Relaxed point defects in InAl3Sb4 (Pmn21)

Each is one defect in a periodic cell, named by the atoms that it adds and removes. Nearby atoms may have rearranged, and its site needn't be the most stable one. Unless it was free, the lattice is the bulk crystal's, which may come from another functional.

One interstitial H atom (Al24HIn8Sb32, charge +1), loosely relaxed in r2SCAN+rVV10:
65
Lattice="-8.8341 0 6.234 8.8341 0 6.234 0 17.6839 0" pbc="T T T"
Sb -2.272 1.251 1.694
Sb 2.167 1.255 1.685
Al -2.221 3.513 3.092
Al 2.229 3.494 3.09
Al -2.211 7.781 3.108
Al 2.203 7.781 3.105
Al -2.226 12.073 3.115
Al 2.193 12.076 3.115
In -2.237 16.486 3.082
In 2.231 16.507 3.063
Sb 4.427 3.55 4.594
Sb 0.01 3.58 4.58
Sb -4.417 7.802 4.637
Sb -0.001 7.787 4.638
Sb 4.41 7.801 4.635
Sb -4.432 12.092 4.629
Sb -0.016 12.087 4.631
Sb 4.398 12.092 4.634
Sb -4.368 3.548 4.677
Sb 0.011 16.381 4.749
Sb 4.409 16.438 4.784
Sb -4.403 16.458 4.832
In -0.391 1.172 5.907
In 4.43 1.207 6.107
In -4.466 1.206 6.229
In 8.785 1.21 6.239
Al 4.419 5.66 6.224
Al -4.426 9.95 6.228
Al -0.01 9.939 6.227
Al 4.408 9.946 6.23
Al 8.83 9.948 6.23
Al -4.436 14.213 6.24
Al 4.396 14.217 6.238
Al 8.813 14.223 6.232
Al -4.409 5.682 6.254
Al -0.001 5.661 6.254
Al -0.027 14.195 6.264
H 0.815 1.386 7.459
Sb -6.633 5.636 7.744
Sb 6.624 5.642 7.736
Sb -6.646 14.188 7.728
Sb -2.235 14.182 7.743
Sb 2.192 14.193 7.741
Sb 6.604 14.185 7.727
Sb 2.219 5.626 7.754
Sb -2.203 5.65 7.763
Sb -6.633 9.932 7.758
Sb -2.217 9.931 7.756
Sb 2.2 9.93 7.755
Sb 6.62 9.931 7.755
Sb -2.266 1.242 7.951
Sb 2.455 1.259 8.117
Al -2.186 3.511 9.336
Al 2.209 7.784 9.341
In -2.204 16.479 9.337
Al 2.257 3.57 9.445
Al -2.205 7.794 9.356
Al -2.225 12.066 9.357
Al 2.191 12.07 9.351
In 2.203 16.435 9.416
Sb 0 3.51 10.863
Sb 0.006 7.802 10.873
Sb -0.016 12.091 10.868
Sb -0.026 16.475 11.06
Al -0.002 5.652 12.452

One interstitial H atom (Al24HIn8Sb32, charge -1), loosely relaxed in r2SCAN+rVV10:
65
Lattice="-8.8341 0 6.234 8.8341 0 6.234 0 17.6839 0" pbc="T T T"
In 0.005 1.165 0.021
Sb 2.155 14.198 1.543
Sb 2.265 1.249 1.641
Sb 2.164 9.914 1.554
Sb -2.213 1.211 1.709
Al -2.138 12.069 3.001
Al -2.197 3.462 3.119
Al 2.225 3.462 3.101
Al 2.219 7.738 3.091
Al -2.276 7.768 3.142
Al 2.154 12.067 3.134
In 2.231 16.537 3.09
In -2.307 16.481 3.171
Sb -4.402 12.086 4.373
Sb -4.404 3.501 4.623
Sb 0.026 3.477 4.626
Sb 4.431 3.494 4.611
Sb -0.004 7.753 4.606
Sb 4.432 7.761 4.629
Sb 4.431 12.082 4.584
Sb -0.032 12.083 4.665
Sb -4.403 7.978 4.774
Sb -0.002 16.478 4.75
Sb 4.426 16.455 4.801
Sb -4.405 16.182 4.982
In -4.403 1.084 6.104
In 4.428 1.193 6.227
Al 0.023 5.621 6.224
Al 4.432 5.61 6.228
Al -4.402 5.688 6.167
Al 0.01 9.896 6.196
Al 4.435 9.941 6.189
Al 4.432 14.201 6.211
Al 0.008 14.266 6.203
In 0.019 1.164 6.253
Al -4.403 10.441 6.461
Al -4.403 13.658 6.508
H -4.394 12.047 7.305
Sb -6.6 5.596 7.728
Sb -2.204 5.598 7.728
Sb 2.218 9.881 7.711
Sb 6.65 9.88 7.713
Sb 2.21 14.227 7.691
Sb 6.652 14.23 7.694
Sb 2.231 5.613 7.763
Sb 6.633 5.615 7.764
Sb -2.135 9.91 7.785
Sb -2.13 14.204 7.777
Sb -2.239 1.246 7.88
Sb 2.235 1.212 7.943
Al 2.165 12.069 9.237
Al -2.198 3.463 9.333
Al -2.189 7.738 9.328
In -2.203 16.538 9.337
Al 2.223 3.462 9.355
Al 2.306 7.767 9.373
Al -2.131 12.067 9.36
In 2.337 16.481 9.399
Sb 0.037 7.752 10.84
Sb -0.001 3.479 10.861
Sb 0.056 12.083 10.893
Sb 0.035 16.478 10.988
Al 0.021 9.897 12.428
Al 0.018 14.262 12.435
Al 0.007 5.622 12.459

One interstitial H atom (Al24HIn8Sb32, atomic moments summing to 0.4 μB), loosely relaxed in r2SCAN+rVV10:
65
Lattice="-8.8341 0 6.234 8.8341 0 6.234 0 17.6839 0" pbc="T T T"
Sb -2.143 1.235 1.659
Sb 2.233 1.23 1.669
In -2.265 16.465 3.028
Al -2.245 3.493 3.053
Al 2.207 3.463 3.085
Al -2.211 7.755 3.079
Al 2.204 7.758 3.076
Al -2.215 12.054 3.088
Al 2.203 12.058 3.08
In 2.202 16.495 3.078
Sb -0.038 3.573 4.525
Sb -4.39 3.522 4.643
Sb 4.414 3.498 4.583
Sb -4.415 7.775 4.615
Sb 0 7.771 4.614
Sb 4.411 7.782 4.606
Sb -4.419 12.08 4.613
Sb -0.002 12.07 4.608
Sb 4.408 12.067 4.602
Sb -0.054 16.366 4.704
Sb -4.406 16.434 4.809
Sb 4.403 16.444 4.776
In -0.273 1.169 5.918
In -4.39 1.186 6.216
In 4.518 1.187 6.17
Al -4.397 5.647 6.232
Al -0.003 5.63 6.211
Al 4.416 5.632 6.18
Al -4.42 9.928 6.199
Al -0.003 9.922 6.2
Al 4.414 9.926 6.203
Al -4.406 14.202 6.229
Al -0.013 14.194 6.219
Al 4.406 14.202 6.191
H 1.278 1.256 6.945
Sb -6.62 5.606 7.731
Sb -2.194 5.619 7.748
Sb 2.218 5.606 7.715
Sb 6.613 5.627 7.697
Sb -6.628 9.912 7.728
Sb -2.209 9.911 7.73
Sb 2.206 9.908 7.732
Sb 6.627 9.91 7.729
Sb -6.624 14.183 7.715
Sb -2.206 14.165 7.727
Sb 2.207 14.169 7.701
Sb 6.602 14.15 7.686
Sb -2.19 1.22 7.925
Sb 2.652 1.22 8.244
Al -2.202 3.473 9.325
Al -2.201 7.767 9.326
Al 2.213 7.753 9.312
Al -2.206 12.049 9.331
Al 2.208 12.055 9.319
In -2.216 16.471 9.323
Al 2.231 3.542 9.402
In 2.194 16.401 9.391
Sb -0.004 3.506 10.838
Sb 0.004 12.078 10.847
Sb 0.009 7.774 10.852
Sb -0.027 16.44 11.039
In 0.052 1.191 12.427
Al 0.005 5.629 12.443
Al 0.004 9.928 12.433
Al -0.003 14.204 12.458
